Relaxed structures from a DFT study of gaseous AsOCl; name: chlorooxoarsenic

They can include metastable forms and fragments. An ion may have rearranged or come apart. Learned potentials proposed many of the starting structures.

The neutral form of AsOCl (1 As, 1 Cl and 1 O atoms, singlet), relaxed in ωB97X-D3(BJ):
3
pbc="F F F"
As -0.67 0.382 -0.005
O 0.249 0.601 -1.294
Cl 0.42 -0.983 1.3

The cation of AsOCl (1 As, 1 Cl and 1 O atoms, charge +1, doublet), relaxed in ωB97X-D3(BJ):
3
pbc="F F F"
As -0.744 0.366 0.144
O 0.219 0.587 -1.237
Cl 0.525 -0.953 1.093

The anion of AsOCl (1 As, 1 Cl and 1 O atoms, charge -1, doublet), relaxed in ωB97X-D3(BJ):
3
pbc="F F F"
As -0.735 0.392 -0.01
O 0.19 0.665 -1.351
Cl 0.545 -1.058 1.361
